Relaxed crystal structures

AgPbOBr (P4/nmm), relaxed in HSE06+D3:
{"group": "P4/nmm", "origin": 2, "cell": {"a": 3.926, "c": 13.137}, "sites": [["Ag", "2c", 0.25, 0.25, 0.4054], ["Pb", "2c", 0.25, 0.25, 0.9089], ["O", "2a", 0.75, 0.25, 0], ["Br", "2c", 0.25, 0.25, 0.6216]]}

TaOBr2 (C2/m), relaxed in HSE06+D3:
{"group": "C2/m", "cell": {"a": 13.734, "b": 3.822, "c": 6.911, "beta": 105.48}, "sites": [["Ta", "4i", -0.0004, 0, 0.213], ["O", "4i", 0.4988, 0, 0.2247], ["Br", "4i", 0.158, 0, 0.0858], ["Br", "4i", 0.1341, 0, 0.5697]]}

ScZrO2Br2 (Pmm2), relaxed in HSE06+D3:
{"group": "Pmm2", "cell": {"a": 6.946, "b": 3.919, "c": 8.712}, "sites": [["Zr", "2e", 0.2173, 0, 0.12], ["O", "1a", 0, 0, 0.9287], ["O", "1c", 0.5, 0, 0.9632], ["Br", "1a", 0, 0, 0.3644], ["Br", "1c", 0.5, 0, 0.3323], ["Sc", "1b", 0, 0.5, 0.8711], ["Sc", "1d", 0.5, 0.5, 0.9005], ["O", "2f", 0.2389, 0.5, 0.0414], ["Br", "2f", 0.2605, 0.5, 0.6622]]}

PbCuOBr (P4/nmm), relaxed in HSE06+D3:
{"group": "P4/nmm", "origin": 2, "cell": {"a": 3.952, "c": 10.375}, "sites": [["Cu", "2b", 0.75, 0.25, 0.5], ["Pb", "2c", 0.25, 0.25, 0.1137], ["O", "2a", 0.75, 0.25, 0], ["Br", "2c", 0.25, 0.25, 0.6456]]}

Tl3OBr (P63/mmc), relaxed in HSE06+D3:
{"group": "P6_3/mmc", "cell": {"a": 6.919, "c": 6.265}, "sites": [["Tl", "6h", 0.1652, 0.3304, 0.25], ["O", "2a", 0, 0, 0], ["Br", "2d", "1/3", "2/3", 0.75]]}

ScHfO2Br2 (Pmm2), relaxed in HSE06+D3:
{"group": "Pmm2", "cell": {"a": 6.909, "b": 3.912, "c": 8.707}, "sites": [["Hf", "2e", 0.2163, 0, 0.118], ["O", "1a", 0, 0, 0.9255], ["O", "1c", 0.5, 0, 0.9622], ["Br", "1a", 0, 0, 0.3625], ["Br", "1c", 0.5, 0, 0.3276], ["Sc", "1b", 0, 0.5, 0.8696], ["Sc", "1d", 0.5, 0.5, 0.8993], ["O", "2f", 0.2401, 0.5, 0.0422], ["Br", "2f", 0.2606, 0.5, 0.6601]]}

TlPb2O2Br (Cmcm), relaxed in HSE06+D3:
{"group": "Cmcm", "cell": {"a": 5.557, "b": 21.034, "c": 5.557}, "sites": [["Pb", "4c", 0, 0.0568, 0.25], ["Pb", "4c", 0, 0.4432, 0.25], ["O", "8e", 0.2498, 0, 0], ["Tl", "4c", 0, 0.8187, 0.25], ["Br", "4c", 0, 0.2501, 0.25]]}

TlSn2O2Br (Cmcm), relaxed in HSE06+D3:
{"group": "Cmcm", "cell": {"a": 5.319, "b": 21.373, "c": 5.318}, "sites": [["Sn", "4c", 0, 0.0543, 0.25], ["Sn", "4c", 0, 0.4456, 0.25], ["O", "8e", 0.25, 0, 0], ["Tl", "4c", 0, 0.8235, 0.25], ["Br", "4c", 0, 0.2501, 0.25]]}

TlPbOBr (P4/nmm), relaxed in HSE06+D3:
{"group": "P4/nmm", "origin": 2, "cell": {"a": 4.096, "c": 11.71}, "sites": [["Pb", "2c", 0.25, 0.25, 0.0945], ["O", "2a", 0.75, 0.25, 0], ["Tl", "2c", 0.25, 0.25, 0.3872], ["Br", "2c", 0.25, 0.25, 0.7109]]}

TlPb2O2Br (P4/nmm), relaxed in HSE06+D3:
{"group": "P4/nmm", "origin": 2, "cell": {"a": 4.023, "c": 16.97}, "sites": [["Pb", "2c", 0.25, 0.25, 0.0672], ["Pb", "2c", 0.25, 0.25, 0.568], ["O", "2a", 0.75, 0.25, 0], ["O", "2b", 0.75, 0.25, 0.5], ["Tl", "2c", 0.25, 0.25, 0.2732], ["Br", "2c", 0.25, 0.25, 0.7993]]}

PbBiO2Br (Cmcm), relaxed in HSE06+D3:
{"group": "Cmcm", "cell": {"a": 5.64, "b": 12.515, "c": 5.581}, "sites": [["Bi", "4c", 0, 0.087, 0.25], ["Pb", "4c", 0, 0.3958, 0.25], ["O", "8e", 0.2355, 0, 0], ["Br", "4c", 0, 0.7462, 0.25]]}

TlPb2O2Br (P4/nmm), relaxed in HSE06+D3:
{"group": "P4/nmm", "origin": 2, "cell": {"a": 4.035, "c": 16.65}, "sites": [["Pb", "2c", 0.25, 0.25, 0.0746], ["O", "4f", 0.75, 0.25, 0.143], ["Pb", "2c", 0.25, 0.25, 0.7886], ["Br", "2c", 0.25, 0.25, 0.3484], ["Tl", "2c", 0.25, 0.25, 0.5792]]}

TlPb2O2Br (P21/m), relaxed in HSE06+D3:
{"group": "P2_1/m", "cell": {"a": 8.571, "b": 5.9, "c": 7.098, "beta": 127.72}, "sites": [["Pb", "2e", 0.0719, 0.25, 0.2073], ["Pb", "2e", 0.2476, 0.25, 0.8658], ["Tl", "2e", 0.5713, 0.25, 0.6742], ["Br", "2e", 0.8014, 0.25, 0.4406], ["O", "4f", 0.183, 0.0084, 0.0386]]}

TlPb2O2Br (P4mm), relaxed in HSE06+D3:
{"group": "P4mm", "cell": {"a": 3.978, "c": 8.749}, "sites": [["Pb", "1a", 0, 0, 0.134], ["Pb", "1b", 0.5, 0.5, 0.8668], ["O", "2c", 0.5, 0, -0.0054], ["Br", "1b", 0.5, 0.5, 0.401], ["Tl", "1a", 0, 0, 0.5657]]}
